Relaxed structures from a DFT study of N2H4 adsorbed on bare θ-TaN(0001), ending in Ta

They can include metastable forms and reference structures, such as a clean host or a free molecule. Learned potentials proposed many of the starting structures, and made any amorphous part.

A slab (H4N38Ta48), relaxed in r2SCAN+rVV10 with the first 36 atoms held:
90
Lattice="10.1499 0 0 -5.0749 8.79 0 0 0 26" pbc="T T F"
Ta 0 0 5
Ta 5.075 0 5
Ta 2.537 1.465 5
Ta 7.612 1.465 5
Ta 0 2.93 5
Ta 5.075 2.93 5
Ta -2.537 4.395 5
Ta 2.537 4.395 5
Ta 0 5.86 5
Ta 5.075 5.86 5
Ta -2.537 7.325 5
Ta 2.537 7.325 5
N 3.383 0 6.44
N 8.458 0 6.44
N 0.846 1.465 6.44
N 5.921 1.465 6.44
N -1.692 2.93 6.44
N 3.383 2.93 6.44
N 0.846 4.395 6.44
N 5.921 4.395 6.44
N -1.692 5.86 6.44
N 3.383 5.86 6.44
N -4.229 7.325 6.44
N 0.846 7.325 6.44
Ta 0 0 7.88
Ta 5.075 0 7.88
Ta 2.537 1.465 7.88
Ta 7.612 1.465 7.88
Ta 0 2.93 7.88
Ta 5.075 2.93 7.88
Ta -2.537 4.395 7.88
Ta 2.537 4.395 7.88
Ta 0 5.86 7.88
Ta 5.075 5.86 7.88
Ta -2.537 7.325 7.88
Ta 2.537 7.325 7.88
N 3.382 0 9.32
N 8.456 0.002 9.324
N 0.845 1.465 9.322
N 5.921 1.466 9.326
N 3.386 2.929 9.324
N 8.457 2.927 9.323
N 0.846 4.394 9.321
N 5.919 4.392 9.323
N -1.692 5.859 9.321
N 3.383 5.859 9.321
N 0.846 7.324 9.32
N 5.919 7.325 9.321
Ta -0.002 0.003 10.768
Ta 5.076 0.001 10.765
Ta 2.538 1.466 10.769
Ta 7.611 1.467 10.779
Ta 0 2.929 10.768
Ta 5.077 2.929 10.781
Ta 2.54 4.394 10.768
Ta 7.61 4.391 10.767
Ta 0.001 5.858 10.764
Ta 5.074 5.859 10.767
Ta -2.54 7.325 10.764
Ta 2.538 7.326 10.768
N 8.453 0.004 12.188
N 0.847 1.465 12.177
N 5.921 1.464 12.194
N -1.691 2.927 12.189
N 3.389 2.927 12.189
N 0.851 4.393 12.178
N 5.92 4.396 12.188
N -1.693 5.856 12.166
N 3.382 5.86 12.174
N 0.846 7.316 12.169
N 5.917 7.329 12.176
N -1.698 8.785 12.167
Ta 10.133 0.002 13.638
Ta 2.535 1.456 13.646
Ta 0.013 2.943 13.64
Ta -2.513 4.442 13.621
Ta 2.552 4.383 13.64
Ta 0.005 5.845 13.643
Ta 5.079 5.882 13.638
Ta -2.554 7.324 13.644
Ta 2.532 7.312 13.641
Ta -0.034 8.744 13.614
Ta 7.618 1.469 13.716
Ta 5.075 2.934 13.722
N 6.936 1.698 15.902
N 5.814 2.649 15.905
H 6.578 0.786 16.184
H 6.171 3.55 16.221
H 7.648 1.99 16.572
H 5.09 2.347 16.556

A slab (H4N38Ta48), relaxed in r2SCAN+rVV10 with the first 36 atoms held:
90
Lattice="10.1499 0 0 -5.0749 8.79 0 0 0 26" pbc="T T F"
Ta 0 0 5
Ta 5.075 0 5
Ta 2.537 1.465 5
Ta 7.612 1.465 5
Ta 0 2.93 5
Ta 5.075 2.93 5
Ta -2.537 4.395 5
Ta 2.537 4.395 5
Ta 0 5.86 5
Ta 5.075 5.86 5
Ta -2.537 7.325 5
Ta 2.537 7.325 5
N 3.383 0 6.44
N 8.458 0 6.44
N 0.846 1.465 6.44
N 5.921 1.465 6.44
N -1.692 2.93 6.44
N 3.383 2.93 6.44
N 0.846 4.395 6.44
N 5.921 4.395 6.44
N -1.692 5.86 6.44
N 3.383 5.86 6.44
N -4.229 7.325 6.44
N 0.846 7.325 6.44
Ta 0 0 7.88
Ta 5.075 0 7.88
Ta 2.537 1.465 7.88
Ta 7.612 1.465 7.88
Ta 0 2.93 7.88
Ta 5.075 2.93 7.88
Ta -2.537 4.395 7.88
Ta 2.537 4.395 7.88
Ta 0 5.86 7.88
Ta 5.075 5.86 7.88
Ta -2.537 7.325 7.88
Ta 2.537 7.325 7.88
N 8.458 0 9.321
N 0.845 1.464 9.322
N 5.92 1.464 9.322
N -1.693 2.932 9.324
N 3.382 2.928 9.32
N 0.845 4.393 9.32
N 5.923 4.394 9.324
N -1.694 5.859 9.326
N 3.382 5.859 9.321
N -4.227 7.324 9.323
N 0.845 7.325 9.32
N -1.693 8.786 9.324
Ta 0.001 0.001 10.768
Ta 5.073 0 10.768
Ta 2.536 1.462 10.768
Ta 7.612 1.467 10.768
Ta -0.001 2.929 10.77
Ta 5.076 2.929 10.767
Ta -2.539 4.396 10.781
Ta 2.538 4.393 10.763
Ta -0.002 5.861 10.766
Ta 5.079 5.86 10.767
Ta -2.539 7.322 10.779
Ta 2.538 7.327 10.764
N 8.456 0.004 12.177
N 0.843 1.463 12.179
N 5.918 1.462 12.174
N 3.379 2.923 12.175
N 8.454 2.933 12.19
N 0.851 4.391 12.167
N 5.916 4.393 12.188
N -1.694 5.858 12.194
N 3.385 5.858 12.165
N 0.85 7.329 12.171
N 5.919 7.325 12.189
N -1.695 8.781 12.188
Ta 5.087 0.001 13.641
Ta 10.128 0 13.641
Ta 2.539 1.448 13.638
Ta 7.609 1.48 13.64
Ta 0.003 2.932 13.648
Ta 5.047 2.92 13.639
Ta 2.545 4.377 13.644
Ta 0.057 5.846 13.615
Ta 5.015 5.856 13.621
Ta 2.547 7.333 13.643
Ta 7.608 4.394 13.721
Ta -2.545 7.325 13.713
N -2.734 5.186 15.893
N -2.389 6.612 15.896
H 6.434 5.107 16.163
H -1.405 6.698 16.152
H -2.176 4.677 16.58
H -2.95 7.116 16.583

A slab (H4N38Ta48), relaxed in r2SCAN+rVV10 with the first 36 atoms held:
90
Lattice="10.1499 0 0 -5.0749 8.79 0 0 0 26" pbc="T T F"
Ta 0 0 5
Ta 5.075 0 5
Ta 2.537 1.465 5
Ta 7.612 1.465 5
Ta 0 2.93 5
Ta 5.075 2.93 5
Ta -2.537 4.395 5
Ta 2.537 4.395 5
Ta 0 5.86 5
Ta 5.075 5.86 5
Ta -2.537 7.325 5
Ta 2.537 7.325 5
N 3.383 0 6.44
N 8.458 0 6.44
N 0.846 1.465 6.44
N 5.921 1.465 6.44
N -1.692 2.93 6.44
N 3.383 2.93 6.44
N 0.846 4.395 6.44
N 5.921 4.395 6.44
N -1.692 5.86 6.44
N 3.383 5.86 6.44
N -4.229 7.325 6.44
N 0.846 7.325 6.44
Ta 0 0 7.88
Ta 5.075 0 7.88
Ta 2.537 1.465 7.88
Ta 7.612 1.465 7.88
Ta 0 2.93 7.88
Ta 5.075 2.93 7.88
Ta -2.537 4.395 7.88
Ta 2.537 4.395 7.88
Ta 0 5.86 7.88
Ta 5.075 5.86 7.88
Ta -2.537 7.325 7.88
Ta 2.537 7.325 7.88
N 0.844 1.462 9.324
N 5.92 1.465 9.324
N 3.382 2.929 9.322
N 8.457 2.929 9.324
N 0.846 4.394 9.324
N 5.919 4.396 9.324
N -1.691 5.86 9.323
N 3.385 5.86 9.326
N 0.847 7.324 9.323
N 5.919 7.323 9.328
N -1.693 8.789 9.323
N 3.384 8.788 9.323
Ta 5.075 0.001 10.766
Ta 10.147 -0.001 10.775
Ta 2.534 1.462 10.768
Ta 7.611 1.465 10.767
Ta -0.002 2.929 10.766
Ta 5.072 2.931 10.766
Ta -2.538 4.397 10.766
Ta 2.538 4.394 10.768
Ta 0.004 5.86 10.766
Ta 5.077 5.86 10.777
Ta -2.537 7.325 10.769
Ta 2.54 7.325 10.77
N 3.388 -0.001 12.181
N 8.45 0.002 12.184
N 0.845 1.471 12.18
N 5.919 1.464 12.181
N 3.38 2.928 12.177
N 8.453 2.928 12.18
N 0.841 4.392 12.18
N 5.923 4.386 12.184
N -1.687 5.858 12.177
N 3.389 5.854 12.21
N -4.228 7.33 12.213
N 0.842 7.328 12.179
Ta 7.615 1.437 13.649
Ta 2.56 1.509 13.64
Ta 0.004 2.926 13.648
Ta 5.094 2.911 13.636
Ta 2.511 4.392 13.633
Ta 7.617 4.361 13.638
Ta -0.039 5.85 13.641
Ta -2.503 7.314 13.635
Ta 2.484 7.341 13.629
Ta -0.009 8.775 13.649
Ta -0.013 0.054 13.661
Ta 5.115 5.837 13.658
N 3.474 5.829 15.114
N -4.209 7.501 15.128
H 3.208 6.662 15.686
H -3.45 7.929 15.688
H 3.368 5.057 15.787
H 5.463 6.908 15.814

A slab (H4N38Ta48), relaxed in rev-vdW-DF2 with the first 36 atoms held:
90
Lattice="10.1844 0 0 -5.0922 8.8199 0 0 0 26.0884" pbc="T T F"
Ta 0 0 5.017
Ta 5.092 0 5.017
Ta 2.546 1.47 5.017
Ta 7.638 1.47 5.017
Ta 0 2.94 5.017
Ta 5.092 2.94 5.017
Ta -2.546 4.41 5.017
Ta 2.546 4.41 5.017
Ta 0 5.88 5.017
Ta 5.092 5.88 5.017
Ta -2.546 7.35 5.017
Ta 2.546 7.35 5.017
N 3.394 0 6.462
N 8.487 0 6.462
N 0.849 1.47 6.462
N 5.941 1.47 6.462
N -1.698 2.94 6.462
N 3.395 2.94 6.462
N 0.849 4.41 6.462
N 5.941 4.41 6.462
N -1.698 5.88 6.462
N 3.394 5.88 6.462
N -4.243 7.35 6.462
N 0.849 7.35 6.462
Ta 0 0 7.907
Ta 5.092 0 7.907
Ta 2.546 1.47 7.907
Ta 7.638 1.47 7.907
Ta 0 2.94 7.907
Ta 5.092 2.94 7.907
Ta -2.546 4.41 7.907
Ta 2.546 4.41 7.907
Ta 0 5.88 7.907
Ta 5.092 5.88 7.907
Ta -2.546 7.35 7.907
Ta 2.546 7.35 7.907
N 8.487 0 9.353
N 0.848 1.469 9.354
N 5.941 1.47 9.354
N -1.699 2.942 9.356
N 3.394 2.939 9.352
N 0.848 4.408 9.352
N 5.943 4.409 9.355
N -1.699 5.879 9.357
N 3.394 5.88 9.353
N -4.241 7.35 9.354
N 0.848 7.351 9.352
N -1.699 8.817 9.355
Ta 0.001 0 10.805
Ta 5.09 0.001 10.804
Ta 2.545 1.467 10.804
Ta 7.638 1.473 10.805
Ta -0.001 2.939 10.805
Ta 5.093 2.94 10.804
Ta -2.548 4.412 10.815
Ta 2.547 4.408 10.799
Ta -0.001 5.881 10.802
Ta 5.096 5.88 10.804
Ta -2.547 7.348 10.813
Ta 2.547 7.352 10.8
N 8.484 0.004 12.219
N 0.847 1.467 12.221
N 5.94 1.469 12.217
N -1.702 2.946 12.23
N 3.391 2.934 12.217
N 0.854 4.403 12.209
N 5.939 4.41 12.231
N -1.699 5.878 12.236
N 3.395 5.879 12.207
N -4.242 7.35 12.231
N 0.852 7.355 12.213
N -1.702 8.809 12.228
Ta 5.104 -0.001 13.685
Ta 10.164 0 13.685
Ta 2.547 1.455 13.683
Ta 7.634 1.484 13.686
Ta 0.006 2.944 13.689
Ta 5.068 2.932 13.684
Ta 2.552 4.394 13.686
Ta 0.049 5.867 13.658
Ta 5.033 5.875 13.666
Ta -2.554 7.35 13.749
Ta 2.553 7.358 13.686
Ta -2.543 4.41 13.757
N -2.746 5.197 15.934
N -2.423 6.638 15.941
H 6.445 5.101 16.201
H -1.43 6.737 16.196
H -2.176 4.692 16.628
H -3 7.134 16.638

A slab (H4N38Ta48), relaxed in vdW-DF2 with the first 36 atoms held:
90
Lattice="10.427 0 0 -5.2135 9.03 0 0 0 26.7098" pbc="T T F"
Ta 0 0 5.136
Ta 5.214 0 5.136
Ta 2.606 1.505 5.136
Ta 7.82 1.505 5.136
Ta 0 3.01 5.136
Ta 5.214 3.01 5.136
Ta -2.606 4.515 5.136
Ta 2.606 4.515 5.136
Ta 0 6.02 5.136
Ta 5.213 6.02 5.136
Ta -2.606 7.525 5.136
Ta 2.606 7.525 5.136
N 3.475 0 6.616
N 8.689 0 6.616
N 0.869 1.505 6.616
N 6.083 1.505 6.616
N -1.738 3.01 6.616
N 3.475 3.01 6.616
N 0.869 4.515 6.616
N 6.083 4.515 6.616
N -1.738 6.02 6.616
N 3.475 6.02 6.616
N -4.345 7.525 6.616
N 0.869 7.525 6.616
Ta 0 0 8.095
Ta 5.214 0 8.095
Ta 2.606 1.505 8.095
Ta 7.82 1.505 8.095
Ta 0 3.01 8.095
Ta 5.214 3.01 8.095
Ta -2.606 4.515 8.095
Ta 2.606 4.515 8.095
Ta 0 6.02 8.095
Ta 5.213 6.02 8.095
Ta -2.606 7.525 8.095
Ta 2.606 7.525 8.095
N 8.688 0 9.575
N 0.868 1.504 9.576
N 6.082 1.504 9.576
N -1.739 3.012 9.578
N 3.475 3.009 9.575
N 0.868 4.513 9.574
N 6.084 4.514 9.577
N -1.74 6.019 9.58
N 3.475 6.019 9.575
N -4.342 7.525 9.577
N 0.868 7.526 9.574
N -1.739 9.027 9.578
Ta 0.001 0.001 11.063
Ta 5.211 0 11.063
Ta 2.605 1.502 11.063
Ta 7.819 1.508 11.063
Ta -0.002 3.01 11.064
Ta 5.215 3.009 11.062
Ta -2.609 4.517 11.075
Ta 2.608 4.513 11.057
Ta -0.002 6.021 11.06
Ta 5.219 6.02 11.061
Ta -2.608 7.522 11.074
Ta 2.608 7.527 11.058
N 8.687 0.003 12.5
N 0.866 1.503 12.502
N 6.08 1.502 12.499
N 3.473 3.004 12.499
N 8.682 3.018 12.515
N 0.874 4.51 12.491
N 6.08 4.513 12.514
N -1.74 6.017 12.52
N 3.479 6.018 12.488
N -4.344 7.526 12.514
N 0.873 7.528 12.494
N -1.745 9.017 12.514
Ta 5.227 -0.001 14.018
Ta 2.608 1.487 14.016
Ta 7.817 1.52 14.017
Ta 0.009 3.01 14.023
Ta 5.186 3.003 14.016
Ta 2.615 4.495 14.019
Ta 0.06 6.007 13.988
Ta 5.144 6.016 13.995
Ta 2.614 7.535 14.018
Ta 5.188 9.029 14.016
Ta 7.823 4.508 14.096
Ta -2.618 7.529 14.091
N -2.756 5.291 16.349
N -2.505 6.792 16.348
H 6.714 5.154 16.688
H -1.546 6.935 16.673
H -2.12 4.842 17.014
H -3.14 7.238 17.019

A slab (H4N38Ta48), relaxed in RPBE with the first 36 atoms held:
90
Lattice="10.2676 0 0 -5.1338 8.892 0 0 0 26.3016" pbc="T T F"
Ta 0 0 5.058
Ta 5.134 0 5.058
Ta 2.566 1.482 5.058
Ta 7.7 1.482 5.058
Ta 0 2.964 5.058
Ta 5.134 2.964 5.058
Ta -2.566 4.446 5.058
Ta 2.566 4.446 5.058
Ta 0 5.928 5.058
Ta 5.134 5.928 5.058
Ta -2.566 7.41 5.058
Ta 2.566 7.41 5.058
N 3.422 0 6.515
N 8.556 0 6.515
N 0.856 1.482 6.515
N 5.99 1.482 6.515
N -1.712 2.964 6.515
N 3.422 2.964 6.515
N 0.856 4.446 6.515
N 5.99 4.446 6.515
N -1.712 5.928 6.515
N 3.422 5.928 6.515
N -4.278 7.41 6.515
N 0.856 7.41 6.515
Ta 0 0 7.971
Ta 5.134 0 7.971
Ta 2.566 1.482 7.971
Ta 7.7 1.482 7.971
Ta 0 2.964 7.971
Ta 5.134 2.964 7.971
Ta -2.566 4.446 7.971
Ta 2.566 4.446 7.971
Ta 0 5.928 7.971
Ta 5.134 5.928 7.971
Ta -2.566 7.41 7.971
Ta 2.566 7.41 7.971
N 8.556 0 9.429
N 0.855 1.481 9.43
N 5.989 1.481 9.43
N -1.713 2.966 9.432
N 3.422 2.962 9.428
N 0.855 4.444 9.428
N 5.992 4.445 9.432
N -1.714 5.927 9.434
N 3.421 5.927 9.429
N -4.276 7.41 9.431
N 0.855 7.41 9.428
N -1.713 8.888 9.432
Ta 0.001 0.001 10.893
Ta 5.132 0 10.893
Ta 2.566 1.479 10.892
Ta 7.7 1.485 10.893
Ta -0.001 2.963 10.894
Ta 5.135 2.964 10.892
Ta -2.569 4.448 10.906
Ta 2.568 4.444 10.887
Ta -0.002 5.929 10.89
Ta 5.138 5.928 10.891
Ta -2.568 7.407 10.904
Ta 2.567 7.412 10.887
N 8.554 0.004 12.316
N 0.853 1.48 12.317
N 5.987 1.479 12.314
N 3.419 2.958 12.314
N 8.552 2.97 12.329
N 0.861 4.44 12.305
N 5.986 4.445 12.33
N -1.713 5.926 12.337
N 3.424 5.926 12.303
N -4.279 7.411 12.329
N 0.86 7.414 12.309
N -1.716 8.881 12.328
Ta 5.145 0 13.795
Ta 10.245 0.001 13.794
Ta 2.569 1.467 13.792
Ta 7.697 1.496 13.794
Ta 0.007 2.966 13.799
Ta 5.108 2.955 13.793
Ta 2.575 4.43 13.795
Ta 0.055 5.916 13.766
Ta 5.071 5.925 13.772
Ta 2.575 7.419 13.795
Ta -2.563 4.442 13.874
Ta -2.576 7.412 13.868
N -2.752 5.232 16.102
N -2.448 6.683 16.105
H 6.528 5.126 16.366
H -1.459 6.793 16.356
H -2.182 4.742 16.802
H -3.02 7.167 16.809

A slab (H4N38Ta48), relaxed in rev-vdW-DF2 with the first 36 atoms held:
90
Lattice="10.1844 0 0 -5.0922 8.8199 0 0 0 26.0884" pbc="T T F"
Ta 0 0 5.017
Ta 5.092 0 5.017
Ta 2.546 1.47 5.017
Ta 7.638 1.47 5.017
Ta 0 2.94 5.017
Ta 5.092 2.94 5.017
Ta -2.546 4.41 5.017
Ta 2.546 4.41 5.017
Ta 0 5.88 5.017
Ta 5.092 5.88 5.017
Ta -2.546 7.35 5.017
Ta 2.546 7.35 5.017
N 3.394 0 6.462
N 8.487 0 6.462
N 0.849 1.47 6.462
N 5.941 1.47 6.462
N -1.698 2.94 6.462
N 3.395 2.94 6.462
N 0.849 4.41 6.462
N 5.941 4.41 6.462
N -1.698 5.88 6.462
N 3.394 5.88 6.462
N -4.243 7.35 6.462
N 0.849 7.35 6.462
Ta 0 0 7.907
Ta 5.092 0 7.907
Ta 2.546 1.47 7.907
Ta 7.638 1.47 7.907
Ta 0 2.94 7.907
Ta 5.092 2.94 7.907
Ta -2.546 4.41 7.907
Ta 2.546 4.41 7.907
Ta 0 5.88 7.907
Ta 5.092 5.88 7.907
Ta -2.546 7.35 7.907
Ta 2.546 7.35 7.907
N 3.393 -0.001 9.355
N 0.847 1.467 9.356
N 5.94 1.47 9.356
N 3.393 2.94 9.354
N 8.486 2.94 9.356
N 0.849 4.409 9.355
N 5.939 4.411 9.355
N -1.697 5.88 9.355
N 3.396 5.88 9.358
N 0.85 7.35 9.355
N 5.939 7.349 9.359
N 3.396 8.818 9.355
Ta 5.092 0.001 10.802
Ta 2.543 1.467 10.805
Ta 7.637 1.47 10.804
Ta -0.002 2.938 10.803
Ta 5.089 2.941 10.803
Ta -2.547 4.412 10.802
Ta 2.547 4.409 10.804
Ta 0.004 5.88 10.802
Ta 5.094 5.88 10.811
Ta -2.546 7.35 10.804
Ta 2.549 7.349 10.805
Ta 5.089 8.819 10.81
N 3.399 0 12.223
N 8.479 0.001 12.227
N 0.849 1.476 12.223
N 5.939 1.469 12.224
N 3.392 2.939 12.22
N 8.481 2.937 12.223
N 0.842 4.408 12.223
N 5.942 4.401 12.227
N -1.694 5.877 12.22
N 0.845 7.353 12.221
N 3.401 5.874 12.251
N -4.243 7.356 12.252
Ta -0.013 0.053 13.702
Ta 7.641 1.442 13.693
Ta 2.568 1.514 13.683
Ta 0.004 2.936 13.691
Ta 5.111 2.922 13.68
Ta 2.52 4.407 13.676
Ta 7.641 4.377 13.681
Ta -0.039 5.87 13.684
Ta 5.132 5.859 13.7
Ta -2.512 7.338 13.677
Ta 2.493 7.365 13.671
Ta -0.009 8.805 13.692
N 3.486 5.84 15.161
N -4.22 7.526 15.176
H 3.201 6.688 15.727
H -3.451 7.958 15.736
H 3.386 5.07 15.851
H 5.488 6.925 15.87

A slab (H4N38Ta48), relaxed in vdW-DF2 with the first 36 atoms held:
90
Lattice="10.427 0 0 -5.2135 9.03 0 0 0 26.7098" pbc="T T F"
Ta 0 0 5.136
Ta 5.214 0 5.136
Ta 2.606 1.505 5.136
Ta 7.82 1.505 5.136
Ta 0 3.01 5.136
Ta 5.214 3.01 5.136
Ta -2.606 4.515 5.136
Ta 2.606 4.515 5.136
Ta 0 6.02 5.136
Ta 5.213 6.02 5.136
Ta -2.606 7.525 5.136
Ta 2.606 7.525 5.136
N 3.475 0 6.616
N 8.689 0 6.616
N 0.869 1.505 6.616
N 6.083 1.505 6.616
N -1.738 3.01 6.616
N 3.475 3.01 6.616
N 0.869 4.515 6.616
N 6.083 4.515 6.616
N -1.738 6.02 6.616
N 3.475 6.02 6.616
N -4.345 7.525 6.616
N 0.869 7.525 6.616
Ta 0 0 8.095
Ta 5.214 0 8.095
Ta 2.606 1.505 8.095
Ta 7.82 1.505 8.095
Ta 0 3.01 8.095
Ta 5.214 3.01 8.095
Ta -2.606 4.515 8.095
Ta 2.606 4.515 8.095
Ta 0 6.02 8.095
Ta 5.213 6.02 8.095
Ta -2.606 7.525 8.095
Ta 2.606 7.525 8.095
N 0.867 1.501 9.578
N 6.082 1.505 9.577
N -1.739 3.01 9.578
N 3.474 3.01 9.576
N 0.869 4.515 9.578
N 6.081 4.517 9.577
N -1.737 6.021 9.578
N 3.477 6.02 9.581
N 0.871 7.524 9.578
N 6.081 7.523 9.583
N -1.74 9.028 9.577
N 3.477 9.028 9.578
Ta 5.214 0.002 11.059
Ta 2.602 1.5 11.061
Ta 7.819 1.508 11.06
Ta -0.002 3.008 11.06
Ta 5.209 3.011 11.058
Ta -2.607 4.519 11.06
Ta 2.607 4.514 11.062
Ta 0.006 6.021 11.061
Ta 5.215 6.021 11.071
Ta -2.606 7.524 11.067
Ta 2.612 7.525 11.066
Ta 5.211 9.027 11.072
N 8.681 0.004 12.513
N 0.863 1.508 12.505
N 6.08 1.508 12.502
N 3.469 3.005 12.499
N 8.684 3.011 12.503
N 0.867 4.511 12.508
N 6.08 4.509 12.507
N -1.731 6.02 12.507
N 3.481 6.007 12.542
N -4.34 7.527 12.548
N 0.871 7.533 12.503
N -1.731 9.026 12.506
Ta -0.014 0.065 14.046
Ta 7.827 1.477 14.02
Ta 2.639 1.561 14.007
Ta 0.003 3.005 14.02
Ta 5.239 2.98 14.004
Ta 2.572 4.504 14.015
Ta 7.825 4.48 14.013
Ta -0.045 6.01 14.016
Ta 5.248 5.969 14.03
Ta -2.567 7.52 14.028
Ta 2.541 7.559 14.006
Ta -0.011 9.014 14.02
N 3.622 5.897 15.563
N -4.241 7.823 15.598
H 3.311 6.724 16.116
H 5.731 7.151 16.228
H -3.643 8.365 16.232
H 3.627 5.15 16.267

A slab (H4N38Ta48), relaxed in RPBE with the first 36 atoms held:
90
Lattice="10.2676 0 0 -5.1338 8.892 0 0 0 26.3016" pbc="T T F"
Ta 0 0 5.058
Ta 5.134 0 5.058
Ta 2.566 1.482 5.058
Ta 7.7 1.482 5.058
Ta 0 2.964 5.058
Ta 5.134 2.964 5.058
Ta -2.566 4.446 5.058
Ta 2.566 4.446 5.058
Ta 0 5.928 5.058
Ta 5.134 5.928 5.058
Ta -2.566 7.41 5.058
Ta 2.566 7.41 5.058
N 3.422 0 6.515
N 8.556 0 6.515
N 0.856 1.482 6.515
N 5.99 1.482 6.515
N -1.712 2.964 6.515
N 3.422 2.964 6.515
N 0.856 4.446 6.515
N 5.99 4.446 6.515
N -1.712 5.928 6.515
N 3.422 5.928 6.515
N -4.278 7.41 6.515
N 0.856 7.41 6.515
Ta 0 0 7.971
Ta 5.134 0 7.971
Ta 2.566 1.482 7.971
Ta 7.7 1.482 7.971
Ta 0 2.964 7.971
Ta 5.134 2.964 7.971
Ta -2.566 4.446 7.971
Ta 2.566 4.446 7.971
Ta 0 5.928 7.971
Ta 5.134 5.928 7.971
Ta -2.566 7.41 7.971
Ta 2.566 7.41 7.971
N 0.854 1.479 9.432
N 5.989 1.482 9.432
N 3.421 2.963 9.43
N 8.555 2.963 9.432
N 0.856 4.445 9.432
N 5.988 4.447 9.431
N -1.711 5.928 9.431
N 3.424 5.928 9.435
N 0.857 7.409 9.431
N 5.988 7.408 9.436
N -1.713 8.891 9.431
N 3.423 8.89 9.431
Ta 5.134 0.001 10.89
Ta 2.563 1.479 10.892
Ta 7.699 1.483 10.891
Ta -0.002 2.962 10.891
Ta 5.13 2.965 10.89
Ta -2.568 4.449 10.89
Ta 2.568 4.445 10.892
Ta 0.004 5.928 10.89
Ta 5.136 5.929 10.902
Ta -2.567 7.41 10.894
Ta 2.57 7.41 10.895
Ta 5.131 8.891 10.9
N 8.548 0.002 12.326
N 0.855 1.487 12.321
N 5.988 1.482 12.32
N 3.419 2.961 12.317
N 8.551 2.962 12.32
N 0.85 4.443 12.32
N 5.99 4.438 12.325
N -1.707 5.926 12.318
N 0.853 7.414 12.318
N -1.706 8.891 12.321
N 3.428 5.921 12.351
N -4.277 7.415 12.354
Ta -0.012 0.057 13.819
Ta 2.592 1.529 13.79
Ta 7.704 1.454 13.801
Ta 5.155 2.943 13.788
Ta 0.004 2.961 13.8
Ta 2.54 4.441 13.787
Ta 7.705 4.413 13.79
Ta -0.04 5.918 13.793
Ta 5.172 5.902 13.815
Ta -2.531 7.399 13.791
Ta 2.511 7.428 13.782
Ta -0.009 8.876 13.801
N 3.535 5.865 15.308
N -4.237 7.63 15.327
H 3.233 6.697 15.874
H -3.487 8.076 15.891
H 3.453 5.088 15.986
H 5.561 7.015 16.007
